Relaxed point defects in BaSiO3 (R-3m)

Each is one defect in a periodic cell, named by the atoms that it adds and removes. Nearby atoms may have rearranged, and its site needn't be the most stable one. Unless it was free, the lattice is the bulk crystal's, which may come from another functional.

One interstitial Li atom (Ba18LiO54Si18, charge -1), loosely relaxed in r2SCAN:
91
Lattice="-2.7759 -8.0134 6.6555 -8.3278 1.6027 6.6555 -8.3278 -1.6027 -6.6555" pbc="T T T"
O -9.92 -2.534 -4.379
Si -11.108 -3.215 -3.199
Ba -8.32 -1.594 -2.432
O -6.774 -3.905 -2.215
O -5.594 -1.857 -2.209
O -9.92 -3.872 -2.082
O -11.105 -1.837 -2.132
Si -5.702 -3.291 -0.987
Si -11.09 -3.192 -0.844
O -12.367 -7.026 -0.085
O -15.047 -2.395 -0.091
O -7.171 -2.411 -0.097
O -9.688 -7.221 -0.017
Ba -13.833 -4.78 0.029
Ba -8.364 -4.839 0.011
O -12.418 -2.367 0.043
O -9.774 -2.364 0.035
Ba -5.518 -0.048 0.012
O -11.062 -4.737 0.072
O -4.645 -2.68 0.088
Si -11.103 -6.384 0.921
Si -13.837 -1.599 0.885
Si -8.373 -1.612 0.89
Si -2.787 -1.624 1.162
O -11.112 -7.764 2.129
O -6.743 -5.787 2.131
O -13.835 -2.935 2.149
O -15.02 -0.923 2.11
O -9.546 -0.885 2.147
O -7.184 -0.933 2.107
O -15.462 -5.719 2.15
O -12.272 -5.714 2.169
O -9.918 -5.74 2.158
O -8.375 -2.942 2.155
O -12.658 -0.88 2.155
O -2.785 -2.996 2.305
O -3.981 -0.934 2.29
Li -11.1 0.005 2.32
Ba -13.877 -7.989 2.354
Ba -8.345 -8.018 2.386
Ba -16.624 -3.215 2.388
Ba -5.604 -3.237 2.396
Ba -11.099 -3.204 2.453
Si -5.552 -6.455 3.28
Si -11.103 -6.413 3.311
Si -13.846 -1.579 3.294
Si -8.363 -1.576 3.3
Ba -13.881 -4.81 4.206
Ba -8.34 -4.816 4.227
Ba -5.572 0.008 4.225
Ba -2.764 -4.822 4.251
O -15.482 -7.1 4.436
O -12.278 -7.093 4.446
O -6.732 -7.079 4.437
O -4.366 -7.063 4.415
O -5.557 -5.021 4.444
O -8.294 -0.244 4.431
O -9.927 -7.097 4.471
O -16.652 -5.061 4.471
O -11.101 -5.056 4.482
O -12.737 -2.299 4.46
O -9.491 -2.284 4.462
O -7.125 -2.299 4.453
O -3.949 -2.277 4.587
Ba -11.104 -0.002 4.942
Si -16.664 -6.417 5.697
Si -11.082 -6.401 5.712
Si -5.579 -6.274 5.661
Si -8.209 -1.686 5.683
Ba -13.874 -7.99 6.35
O -14 -3.404 6.547
O -16.63 -8.009 6.615
O -11.128 -7.993 6.625
O -15.295 -5.684 6.631
O -12.495 -5.631 6.614
O -9.745 -5.625 6.635
O -6.995 -5.508 6.58
O -8.264 -3.309 6.584
Ba -8.352 1.586 6.642
O -5.496 -7.53 6.705
Ba -11.119 -3.149 6.678
O -9.26 -0.997 6.728
Si -13.91 -4.842 7.527
Si -8.299 -4.79 7.536
O -13.88 -6.22 8.769
O -8.315 -6.156 8.768
O -12.732 -4.151 8.755
O -9.49 -4.115 8.78
Ba -11.088 -6.4 9.027
Si -8.321 -4.803 9.942
O -9.502 -5.49 11.111

One interstitial Li atom (Ba18LiO54Si18, atomic moments summing to 0.7 μB), loosely relaxed in r2SCAN:
91
Lattice="-2.7759 -8.0134 6.6555 -8.3278 1.6027 6.6555 -8.3278 -1.6027 -6.6555" pbc="T T T"
O -9.91 -2.532 -4.426
Si -11.105 -3.215 -3.216
Ba -8.307 -1.601 -2.407
O -6.742 -3.89 -2.191
O -11.105 -1.839 -2.157
O -5.567 -1.847 -2.192
O -9.921 -3.876 -2.109
Si -5.636 -3.259 -0.956
Si -11.095 -3.203 -0.858
O -12.408 -7.089 -0.061
O -15.134 -2.394 -0.055
O -7.092 -2.41 -0.054
O -9.7 -7.22 -0.017
Ba -13.851 -4.787 0.007
O -11.08 -4.762 0.037
Ba -8.357 -4.83 0.009
O -12.446 -2.372 0.015
O -9.758 -2.371 0.017
Ba -5.543 -0.02 0.007
O -4.5 -2.603 0.065
Si -11.111 -6.399 0.92
Si -13.856 -1.599 0.895
Si -8.358 -1.61 0.903
Si -2.743 -1.619 1.146
O -11.109 -7.767 2.137
O -6.736 -5.785 2.143
O -13.836 -2.929 2.149
O -15.015 -0.916 2.13
O -7.19 -0.922 2.133
O -15.465 -5.718 2.156
O -12.274 -5.719 2.16
O -9.925 -5.737 2.152
O -2.766 -2.979 2.237
O -8.374 -2.937 2.16
O -12.651 -0.883 2.161
O -9.554 -0.887 2.161
O -3.946 -0.936 2.219
Li -11.102 0.002 2.183
Ba -13.878 -7.982 2.34
Ba -8.345 -8.006 2.382
Ba -16.615 -3.217 2.388
Ba -11.1 -3.217 2.419
Ba -5.599 -3.233 2.386
Si -11.103 -6.413 3.311
Si -5.553 -6.448 3.303
Si -13.845 -1.579 3.31
Si -8.364 -1.581 3.319
Ba -13.875 -4.798 4.233
Ba -8.332 -4.813 4.247
Ba -5.575 -0.002 4.233
Ba -2.772 -4.819 4.253
O -15.484 -7.095 4.441
O -12.278 -7.093 4.448
O -4.369 -7.081 4.448
O -9.931 -7.095 4.482
O -6.733 -7.092 4.458
O -16.653 -5.059 4.478
O -11.104 -5.059 4.487
O -5.554 -5.045 4.463
O -12.713 -2.289 4.467
O -9.512 -2.28 4.475
O -7.152 -2.284 4.473
O -3.954 -2.28 4.549
O -8.323 -0.24 4.464
Ba -11.109 0.003 4.769
Si -16.664 -6.407 5.703
Si -11.088 -6.404 5.714
Si -5.564 -6.332 5.691
Si -8.271 -1.649 5.71
Ba -13.878 -7.998 6.294
O -16.633 -8.014 6.623
O -11.13 -8.006 6.634
O -15.282 -5.666 6.636
O -12.505 -5.634 6.627
O -9.741 -5.623 6.642
O -6.974 -5.531 6.604
O -13.964 -3.337 6.59
O -8.284 -3.268 6.612
O -5.523 -7.669 6.698
Ba -11.119 -3.199 6.66
O -9.417 -0.948 6.724
Si -13.906 -4.832 7.542
Si -8.297 -4.787 7.55
O -13.881 -6.225 8.796
O -8.318 -6.156 8.778
O -12.728 -4.162 8.776
O -9.492 -4.118 8.787
Ba -11.091 -6.399 9.032
Si -8.325 -4.803 9.95
O -9.501 -5.489 11.125
Ba -11.106 -6.411 13.298

One interstitial B atom (BBa18O54Si18, charge +3), relaxed in r2SCAN:
91
Lattice="-2.7759 -8.0134 6.6555 -8.3278 1.6027 6.6555 -8.3278 -1.6027 -6.6555" pbc="T T T"
O -9.934 -2.548 -4.454
Si -11.114 -3.23 -3.277
Ba -8.313 -1.602 -2.463
O -6.711 -3.872 -2.195
O -11.11 -1.868 -2.179
O -9.928 -3.892 -2.134
O -5.532 -1.837 -2.146
Si -11.111 -3.226 -0.924
Si -5.544 -3.202 -0.928
Ba -11.105 -9.593 -0.004
O -9.694 -7.218 -0.024
O -11.099 -4.789 0.006
Ba -8.362 -4.829 -0.05
O -5.572 -4.79 0.002
O -12.503 -2.362 -0.01
O -9.698 -2.362 -0.014
O -6.934 -2.425 0.009
O -13.851 -0.053 -0.039
O -8.354 -0.048 -0.035
O -4.213 -2.44 0.084
Si -13.936 -1.642 0.796
Si -8.276 -1.639 0.797
Si -11.104 -6.4 0.926
Si -2.785 -1.614 1.053
O -11.096 -7.766 2.126
O -6.689 -5.944 2.118
O -15.472 -5.708 2.132
O -12.272 -5.727 2.137
O -9.914 -5.728 2.145
O -13.713 -2.807 2.135
O -8.481 -2.819 2.134
O -14.842 -0.857 2.128
O -7.362 -0.861 2.129
O -2.792 -2.986 2.209
O -3.972 -0.948 2.201
B -11.105 -0.001 2.227
O -12.3 -0.688 2.281
O -9.909 -0.687 2.259
Ba -13.881 -8.007 2.355
Ba -8.34 -8.003 2.381
Ba -16.648 -3.205 2.415
Ba -11.099 -3.218 2.404
Ba -5.565 -3.224 2.42
Si -11.094 -6.409 3.297
Si -5.558 -6.448 3.355
Si -13.837 -1.575 3.364
Si -8.353 -1.592 3.37
Ba -13.868 -4.794 4.176
Ba -8.341 -4.824 4.249
Ba -5.567 0.01 4.197
Ba -2.772 -4.821 4.252
O -15.49 -7.072 4.434
O -12.264 -7.086 4.436
O -5.558 -5.058 4.432
O -9.923 -7.096 4.475
O -6.727 -7.106 4.493
O -4.388 -7.107 4.493
O -11.104 -5.051 4.477
O -16.65 -5.04 4.473
O -12.688 -2.267 4.51
O -9.52 -2.277 4.495
O -7.158 -2.284 4.454
O -3.968 -2.293 4.521
O -8.345 -0.252 4.511
Ba -11.099 0.004 4.711
Si -16.675 -6.392 5.674
Si -11.078 -6.398 5.677
Si -5.554 -6.382 5.725
Si -8.336 -1.635 5.736
Ba -13.881 -8.006 6.23
O -15.224 -5.612 6.616
O -12.552 -5.609 6.614
O -9.738 -5.62 6.633
O -6.936 -5.591 6.621
O -4.169 -5.595 6.623
O -8.316 -3.21 6.625
Ba -5.536 -3.221 6.632
Ba -8.324 -7.982 6.652
O -5.555 -7.981 6.738
Ba -11.087 -3.228 6.665
O -9.678 -0.838 6.74
O -6.943 -0.824 6.662
Si -13.888 -4.744 7.44
Si -8.313 -4.791 7.575
O -8.323 -6.149 8.781
O -12.759 -4.342 8.775
O -9.499 -4.11 8.792
O -13.883 -6.635 8.91
Ba -11.093 -6.394 9.036
Si -8.329 -4.791 9.948
O -9.504 -5.483 11.127

One interstitial B atom (BBa18O54Si18, charge +1), loosely relaxed in r2SCAN:
91
Lattice="-2.7759 -8.0134 6.6555 -8.3278 1.6027 6.6555 -8.3278 -1.6027 -6.6555" pbc="T T T"
O -9.921 -2.556 -4.488
Ba -8.375 -1.604 -2.352
O -9.938 -3.923 -2.168
O -6.738 -3.893 -2.22
O -11.167 -1.915 -2.134
O -5.547 -1.861 -2.106
Si -11.151 -3.348 -0.96
Si -5.536 -3.206 -0.913
O -9.724 -7.101 -0.035
O -11.099 -4.905 -0.043
O -5.525 -4.755 -0.019
Ba -8.323 -4.74 0
O -12.539 -2.767 -0.011
O -9.769 -2.428 0.014
O -6.948 -2.418 -0.002
O -4.134 -2.436 -0.011
O -2.749 -0.089 -0.028
O -8.357 -0.043 -0.002
Ba -5.565 -0.046 0.033
B -13.918 -2.473 0.638
Si -11.056 -6.411 0.921
Si -2.765 -1.655 0.936
Si -8.349 -1.616 0.945
Si -13.882 -0.709 1.137
O -11.067 -7.756 2.14
O -15.485 -5.782 2.136
O -12.293 -5.752 2.125
O -8.344 -2.979 2.143
O -2.763 -2.995 2.142
O -13.896 -2.941 2.097
O -9.941 -5.685 2.18
O -6.708 -5.701 2.163
O -3.947 -0.953 2.155
O -9.508 -0.939 2.183
O -7.151 -0.945 2.173
O -15.082 -0.678 2.276
O -12.68 -0.707 2.268
Ba -13.878 -8.059 2.382
Ba -16.669 -3.238 2.377
Ba -11.106 -3.215 2.372
Ba -5.55 -3.225 2.382
Ba -8.333 -7.759 2.566
Si -11.137 -6.407 3.314
Si -5.525 -6.435 3.299
Si -8.316 -1.644 3.324
Si -2.787 -1.645 3.317
Si -13.886 -1.59 3.376
Ba -2.778 -4.85 4.22
Ba -13.87 -4.811 4.221
Ba -8.337 -4.822 4.268
Ba -11.057 -0.038 4.286
Ba -5.552 -0.043 4.276
O -4.358 -7.158 4.448
O -16.655 -4.998 4.441
O -7.153 -2.39 4.442
O -3.963 -2.381 4.43
O -12.7 -2.295 4.43
O -15.477 -7.053 4.514
O -12.302 -7.103 4.467
O -9.958 -7.096 4.506
O -6.703 -7.146 4.485
O -11.122 -5.06 4.482
O -5.536 -5.121 4.481
O -9.504 -2.336 4.483
O -8.269 -0.322 4.538
Si -5.545 -6.516 5.699
Si -11.106 -6.41 5.713
Si -16.646 -6.197 5.694
Si -8.314 -1.757 5.705
Ba -13.824 -8.014 6.569
O -4.168 -5.745 6.639
O -12.487 -5.634 6.634
O -15.211 -5.443 6.583
Ba -5.553 -3.5 6.553
O -8.369 -3.375 6.602
Ba -11.106 -3.237 6.649
Ba -8.361 1.565 6.586
O -9.746 -5.677 6.671
O -6.952 -5.736 6.651
O -6.929 -1.214 6.67
O -9.659 -0.879 6.669
O -16.607 -7.497 6.799
Si -8.359 -4.87 7.592
Si -13.887 -4.794 7.564
O -13.908 -6.164 8.771
O -8.339 -6.218 8.846
O -12.688 -4.151 8.788
O -9.508 -4.175 8.82
Ba -11.108 -6.456 9.038
Si -8.321 -4.847 9.977
O -9.483 -5.466 11.187

One interstitial B atom (BBa18O54Si18, charge +2, atomic moments summing to 0.7 μB), loosely relaxed in r2SCAN:
91
Lattice="-2.7759 -8.0134 6.6555 -8.3278 1.6027 6.6555 -8.3278 -1.6027 -6.6555" pbc="T T T"
O -9.931 -2.558 -4.423
Si -11.113 -3.225 -3.196
Ba -8.307 -1.596 -2.472
O -6.722 -3.877 -2.236
O -11.108 -1.848 -2.155
O -5.555 -1.841 -2.178
O -9.922 -3.875 -2.097
Si -5.62 -3.248 -0.963
Si -11.101 -3.193 -0.859
O -12.403 -7.069 -0.085
Ba -8.383 -4.849 -0.053
O -7.058 -2.45 -0.065
O -15.159 -2.439 -0.058
O -13.834 -0.056 -0.05
O -9.68 -7.234 -0.027
Ba -13.833 -4.802 -0.021
O -11.077 -4.732 0.049
O -12.457 -2.328 0.02
O -9.744 -2.331 0.016
O -8.378 -0.052 -0.041
O -4.5 -2.605 0.095
Si -8.286 -1.651 0.779
Si -13.925 -1.646 0.777
Si -11.116 -6.39 0.917
Si -2.784 -1.652 1.181
O -11.114 -7.767 2.115
O -6.699 -5.957 2.1
O -15.453 -5.701 2.138
O -12.278 -5.724 2.149
O -9.917 -5.74 2.14
O -13.701 -2.811 2.117
O -8.498 -2.819 2.121
O -14.838 -0.86 2.093
O -7.364 -0.867 2.095
O -3.977 -0.961 2.232
Ba -13.881 -7.991 2.348
O -2.795 -3.004 2.26
Ba -8.351 -8.007 2.385
Ba -16.62 -3.216 2.402
Ba -11.1 -3.226 2.45
Ba -5.613 -3.246 2.4
O -12.294 -0.684 2.371
O -9.909 -0.684 2.353
B -11.101 0.003 2.355
Si -5.554 -6.487 3.327
Si -11.101 -6.415 3.295
Si -13.798 -1.555 3.33
Si -8.397 -1.562 3.342
Ba -13.864 -4.796 4.176
Ba -8.339 -4.824 4.235
Ba -2.759 -4.828 4.249
Ba -5.576 0.013 4.185
O -15.49 -7.086 4.431
O -12.266 -7.093 4.44
O -5.552 -5.048 4.417
O -7.16 -2.283 4.429
O -9.928 -7.102 4.469
O -6.736 -7.086 4.46
O -4.366 -7.075 4.452
O -16.647 -5.051 4.471
O -11.103 -5.062 4.48
O -12.702 -2.282 4.486
O -9.513 -2.288 4.481
O -8.322 -0.245 4.474
O -3.963 -2.279 4.563
Ba -11.095 0.016 4.921
Si -16.669 -6.409 5.677
Si -11.078 -6.407 5.683
Si -5.562 -6.313 5.699
Si -8.281 -1.679 5.714
Ba -13.879 -7.992 6.278
Ba -8.294 -8.001 6.632
Ba -2.808 -7.999 6.616
O -15.243 -5.664 6.626
O -12.571 -5.627 6.608
O -9.772 -5.645 6.632
O -6.973 -5.51 6.578
O -13.984 -3.284 6.581
O -8.273 -3.285 6.582
Ba -11.091 -3.205 6.647
O -5.528 -7.63 6.72
O -9.401 -0.982 6.749
Si -13.91 -4.75 7.417
Si -8.278 -4.776 7.543
O -12.771 -4.333 8.737
O -8.307 -6.144 8.756
O -9.48 -4.105 8.771
O -13.878 -6.634 8.989
Ba -11.091 -6.389 9.03
Si -8.318 -4.793 9.933
O -9.496 -5.488 11.111

One interstitial F atom (Ba18FO54Si18, charge -1), loosely relaxed in r2SCAN:
91
Lattice="-2.7759 -8.0134 6.6555 -8.3278 1.6027 6.6555 -8.3278 -1.6027 -6.6555" pbc="T T T"
O -9.884 -2.508 -4.474
Ba -8.383 -1.574 -2.435
O -5.659 -1.848 -2.274
O -6.791 -3.92 -2.182
O -11.089 -1.888 -2.19
O -9.883 -3.887 -2.083
Si -5.756 -3.134 -1.037
Si -11.076 -3.198 -0.889
O -14.96 -2.494 -0.165
O -7.256 -2.395 -0.175
O -2.573 -1.914 -0.214
O -9.713 -7.281 0.025
O -12.41 -7.134 0.001
O -12.394 -2.422 0.037
O -13.881 -0.064 -0.041
Ba -5.597 -0.054 -0.043
Ba -11.093 -0.014 -0.012
Ba -8.33 -4.874 0.064
Ba -13.772 -4.841 0.076
O -11.051 -4.82 0.052
O -4.814 -2.641 0.129
O -9.799 -2.395 0.051
Si -13.835 -1.67 0.868
Si -8.371 -1.637 0.891
Si -11.085 -6.438 0.951
Si -2.753 -1.023 1.028
O -15.079 -1.022 2.076
O -12.722 -0.952 2.112
O -7.129 -0.985 2.107
O -11.106 -7.773 2.182
O -9.901 -5.759 2.185
O -6.733 -5.816 2.244
O -15.455 -5.733 2.211
O -12.248 -5.721 2.205
O -13.855 -3.018 2.158
O -8.34 -2.999 2.153
O -9.482 -0.946 2.163
O -3.946 -0.922 2.175
Ba -8.354 -8.052 2.378
Ba -5.531 -3.299 2.401
Ba -11.087 -3.238 2.434
O -2.737 -3.094 2.391
Ba -13.863 -7.877 2.534
Ba -16.649 -3.283 2.537
Si -13.896 -1.642 3.255
Si -8.285 -1.64 3.288
Si -5.543 -6.469 3.381
Si -11.08 -6.406 3.359
Si -2.754 -1.742 3.38
Ba -11.108 -0.048 4.088
Ba -5.486 -0.025 4.206
Ba -8.317 -4.853 4.271
Ba -2.761 -4.858 4.315
Ba -13.85 -4.8 4.341
O -7.023 -2.386 4.407
O -15.473 -7.122 4.5
O -12.269 -7.072 4.517
O -9.922 -7.094 4.51
O -16.648 -5.1 4.532
O -5.538 -5.081 4.533
O -11.086 -5.045 4.518
O -12.773 -2.265 4.461
O -9.391 -2.319 4.53
O -8.202 -0.329 4.481
O -6.711 -7.138 4.564
O -4.381 -7.136 4.564
O -3.937 -2.305 4.564
Si -8.032 -1.79 5.645
Si -16.633 -6.467 5.741
Si -11.097 -6.375 5.766
Si -5.568 -6.323 5.775
O -6.952 -5.55 6.648
O -13.965 -3.51 6.648
O -8.18 -3.328 6.597
Ba -8.294 1.531 6.56
O -11.122 -7.993 6.666
O -15.332 -5.753 6.713
O -12.447 -5.658 6.703
O -9.712 -5.614 6.667
Ba -11.176 -2.944 6.729
F -8.918 -1.11 6.839
O -5.555 -7.544 6.948
Si -13.862 -4.866 7.631
Si -8.292 -4.813 7.566
O -13.865 -6.218 8.829
O -8.297 -6.177 8.804
O -9.469 -4.139 8.802
O -12.696 -4.19 8.885
Ba -11.07 -6.427 9.04
Si -8.319 -4.831 9.982
O -9.494 -5.526 11.132

One interstitial F atom (Ba18FO54Si18, charge +1), relaxed in r2SCAN:
91
Lattice="-2.7759 -8.0134 6.6555 -8.3278 1.6027 6.6555 -8.3278 -1.6027 -6.6555" pbc="T T T"
O -9.947 -2.551 -4.451
Ba -8.404 -1.603 -2.281
O -5.557 -1.873 -2.163
O -9.945 -3.915 -2.133
O -6.732 -3.901 -2.12
O -11.155 -1.894 -2.104
Si -11.106 -3.302 -0.914
Si -5.559 -3.215 -0.873
O -14.218 -0.68 -0.08
O -9.748 -7.101 -0.015
O -11.109 -4.841 0.022
O -5.533 -4.76 0.045
O -9.741 -2.418 0.046
O -6.943 -2.4 0.032
O -4.173 -2.417 0.008
O -2.787 -0.053 0.012
Ba -11.095 -0.006 -0.012
O -8.358 -0.025 0.045
Ba -5.573 -0.025 0.033
Ba -0.053 -0.016 0.017
Ba -8.329 -4.752 0.065
O -12.454 -2.615 0.086
Si -13.784 -2.01 0.901
Si -11.08 -6.41 0.953
Si -8.356 -1.602 0.986
Si -2.792 -1.635 0.964
O -12.931 -1.01 2.109
O -11.09 -7.781 2.176
O -15.503 -5.764 2.152
O -12.284 -5.752 2.17
O -9.932 -5.73 2.211
O -6.745 -5.736 2.199
O -14.023 -3.009 2.25
O -8.348 -2.972 2.195
O -2.804 -2.987 2.184
O -9.535 -0.939 2.217
O -7.181 -0.937 2.201
O -3.968 -0.948 2.179
Ba -13.884 -8.036 2.405
Ba -16.734 -3.258 2.427
Ba -5.57 -3.234 2.426
F -15.313 -0.888 2.385
Ba -8.353 -7.97 2.533
Ba -11.068 -3.253 2.453
Si -5.57 -6.447 3.34
Si -11.122 -6.431 3.351
Si -13.885 -1.656 3.415
Si -8.34 -1.629 3.374
Si -2.802 -1.631 3.354
Ba -5.568 -0.046 4.167
Ba -13.874 -4.837 4.276
Ba -8.338 -4.84 4.295
Ba -2.808 -4.843 4.271
Ba -11.097 -0.031 4.291
O -12.303 -7.11 4.508
O -9.958 -7.114 4.538
O -6.738 -7.14 4.513
O -4.39 -7.143 4.496
O -15.475 -7.036 4.493
O -11.119 -5.072 4.516
O -5.565 -5.106 4.514
O -16.664 -4.974 4.459
O -12.693 -2.306 4.492
O -9.517 -2.315 4.526
O -7.163 -2.338 4.514
O -3.972 -2.335 4.508
O -8.308 -0.29 4.565
Si -5.568 -6.478 5.733
Si -11.119 -6.413 5.747
Si -16.654 -6.182 5.681
Si -8.333 -1.687 5.76
O -15.227 -5.433 6.602
Ba -5.573 -3.386 6.612
O -6.962 -5.683 6.672
O -4.183 -5.677 6.67
O -12.496 -5.627 6.673
O -9.743 -5.648 6.688
O -8.372 -3.301 6.653
Ba -11.119 -3.231 6.686
O -9.721 -0.844 6.694
O -6.961 -1.052 6.775
O -16.397 -7.416 6.87
Si -13.903 -4.797 7.607
Si -8.363 -4.846 7.607
O -13.927 -6.19 8.81
O -8.351 -6.203 8.847
O -12.724 -4.16 8.836
O -9.529 -4.168 8.847
Ba -11.131 -6.43 9.079
Si -8.328 -4.837 9.986
O -9.477 -5.448 11.217

One interstitial F atom (Ba18FO54Si18, atomic moments summing to 0.9 μB), loosely relaxed in r2SCAN:
91
Lattice="-2.7759 -8.0134 6.6555 -8.3278 1.6027 6.6555 -8.3278 -1.6027 -6.6555" pbc="T T T"
O -9.877 -2.531 -4.524
Si -11.083 -3.335 -3.25
Ba -8.348 -1.595 -2.422
O -6.792 -3.948 -2.217
O -11.071 -1.888 -2.183
O -5.635 -1.883 -2.222
O -9.88 -3.897 -2.094
Si -5.745 -3.276 -1.019
Si -11.071 -3.202 -0.878
O -2.972 -2.083 -0.153
O -15.042 -2.477 -0.094
O -7.19 -2.456 -0.125
Ba -5.601 -0.032 -0.068
O -9.697 -7.267 0.019
O -12.415 -7.157 0
O -12.412 -2.41 0.033
O -9.769 -2.406 0.044
O -13.851 -0.041 -0.021
Ba -11.081 -0.006 -0.002
Ba -8.354 -4.877 0.056
Ba -13.781 -4.835 0.072
O -11.06 -4.817 0.051
O -4.866 -2.587 0.19
Si -13.825 -1.653 0.897
Si -8.348 -1.652 0.91
Si -11.085 -6.434 0.955
Si -2.802 -1.085 1.06
O -15.053 -0.992 2.095
O -7.118 -0.99 2.113
O -11.098 -7.783 2.177
O -9.901 -5.762 2.186
O -6.729 -5.79 2.216
O -15.444 -5.738 2.195
O -12.249 -5.732 2.196
O -13.836 -2.999 2.17
O -8.331 -3.004 2.173
O -12.691 -0.945 2.153
O -9.473 -0.949 2.162
O -3.961 -0.882 2.205
Ba -8.332 -8.052 2.391
Ba -11.082 -3.229 2.444
O -2.758 -3.05 2.37
Ba -13.857 -7.901 2.503
Ba -16.632 -3.267 2.461
Ba -5.535 -3.293 2.484
Si -16.635 -6.428 3.327
Si -13.881 -1.626 3.282
Si -8.282 -1.636 3.295
Si -5.534 -6.459 3.355
Si -11.078 -6.418 3.351
Ba -11.072 -0.031 4.082
Ba -5.495 -0.006 4.238
Ba -8.316 -4.852 4.271
Ba -2.741 -4.852 4.304
Ba -13.856 -4.819 4.3
O -7.029 -2.366 4.437
O -15.455 -7.114 4.498
O -12.267 -7.087 4.507
O -9.915 -7.1 4.504
O -6.696 -7.132 4.541
O -4.357 -7.123 4.528
O -16.637 -5.087 4.512
O -11.083 -5.055 4.51
O -5.528 -5.079 4.522
O -12.76 -2.283 4.522
O -9.398 -2.306 4.529
O -8.21 -0.309 4.473
O -3.938 -2.301 4.575
Si -16.614 -6.445 5.728
Si -11.102 -6.39 5.745
Si -8.058 -1.752 5.655
Si -5.537 -6.342 5.752
O -13.98 -3.399 6.623
O -8.202 -3.281 6.628
Ba -8.243 1.582 6.582
O -11.108 -8.009 6.659
O -15.294 -5.698 6.69
O -12.46 -5.627 6.673
O -9.702 -5.607 6.659
O -6.927 -5.579 6.658
Ba -11.126 -3.091 6.744
F -9.092 -1.01 6.734
O -5.496 -7.673 6.852
Si -13.89 -4.836 7.604
Si -8.277 -4.819 7.58
O -13.861 -6.197 8.817
O -8.292 -6.177 8.808
O -12.7 -4.163 8.844
O -9.466 -4.138 8.806
Ba -11.061 -6.429 9.028
O -9.479 -5.519 11.133

One interstitial P atom (Ba18O54PSi18, charge -3), loosely relaxed in r2SCAN:
91
Lattice="-2.7759 -8.0134 6.6555 -8.3278 1.6027 6.6555 -8.3278 -1.6027 -6.6555" pbc="T T T"
O -9.875 -2.598 -4.666
Si -11.018 -3.174 -3.411
O -10.968 -1.77 -2.397
Ba -8.279 -1.568 -2.412
O -9.825 -3.85 -2.233
O -5.524 -1.85 -2.129
O -6.76 -3.834 -2.027
Si -10.959 -3.27 -0.976
Si -5.552 -3.175 -0.845
P -14.315 -2.612 -0.167
O -2.87 -0.479 -0.241
O -12 -2.408 -0.05
O -9.475 -2.366 -0.138
Ba -11.026 -0.047 -0.136
O -11.852 -7.066 -0.045
O -5.573 -4.825 0.05
O -10.848 -4.737 0.006
Ba -8.208 -4.737 0.029
O -4.311 -2.515 0.129
O -6.878 -2.348 0.052
O -9.39 -7.091 0.164
Si -2.827 -1.788 0.851
Si -8.309 -1.614 0.9
Si -10.813 -6.358 0.952
Si -13.849 -1.044 1.08
O -8.32 -2.967 2.131
O -9.524 -0.96 2.081
O -3.898 -0.947 2.07
Ba -13.824 -7.992 2.226
O -10.957 -7.756 2.243
O -15.542 -5.733 2.204
O -12.202 -5.74 2.192
O -9.843 -5.674 2.246
O -6.734 -5.747 2.157
O -2.769 -3.003 2.16
O -12.668 -0.919 2.224
O -7.17 -0.917 2.171
O -15.04 -0.843 2.246
Ba -11.187 -3.24 2.309
Ba -16.601 -3.254 2.439
Ba -5.565 -3.189 2.436
Ba -8.287 -7.904 2.557
O -13.887 -3.105 2.578
Si -5.535 -6.35 3.338
Si -8.371 -1.628 3.302
Si -16.659 -6.408 3.38
Si -11.085 -6.403 3.361
Si -13.882 -1.718 3.458
Ba -5.404 0.032 3.98
Ba -11.125 -0.094 4.135
O -5.513 -4.956 4.288
Ba -13.847 -4.861 4.315
Ba -8.314 -4.789 4.3
Ba -2.767 -4.777 4.268
O -4.367 -7.165 4.45
O -9.647 -2.363 4.373
O -3.827 -2.254 4.448
O -8.472 -0.29 4.425
O -15.465 -7.081 4.518
O -12.255 -7.115 4.489
O -6.717 -7.119 4.479
O -11.113 -5.061 4.526
O -16.619 -5.02 4.525
O -7.31 -2.333 4.503
O -9.9 -7.05 4.574
O -12.688 -2.263 4.622
Si -8.653 -1.754 5.689
Si -5.545 -6.879 5.762
Si -11.125 -6.405 5.77
Si -16.565 -6.269 5.794
O -10.034 -1.016 6.49
O -15.148 -5.543 6.61
O -7.492 -5.491 6.645
Ba -5.502 -3.812 6.638
O -11.088 -8.009 6.658
Ba -8.362 -7.97 6.698
O -12.552 -5.668 6.652
Ba -11.266 -3.291 6.677
O -8.63 -3.252 6.651
O -9.986 -5.634 6.81
O -7.676 -0.928 6.756
O -16.509 -7.654 6.872
Si -13.892 -4.848 7.596
Si -8.561 -4.764 7.621
O -13.902 -6.174 8.816
O -12.687 -4.176 8.791
O -8.45 -6.134 8.889
O -9.584 -4.108 8.913
Ba -11.162 -6.451 9.086
O -9.474 -5.439 11.281
Ba -11.087 -6.404 13.241
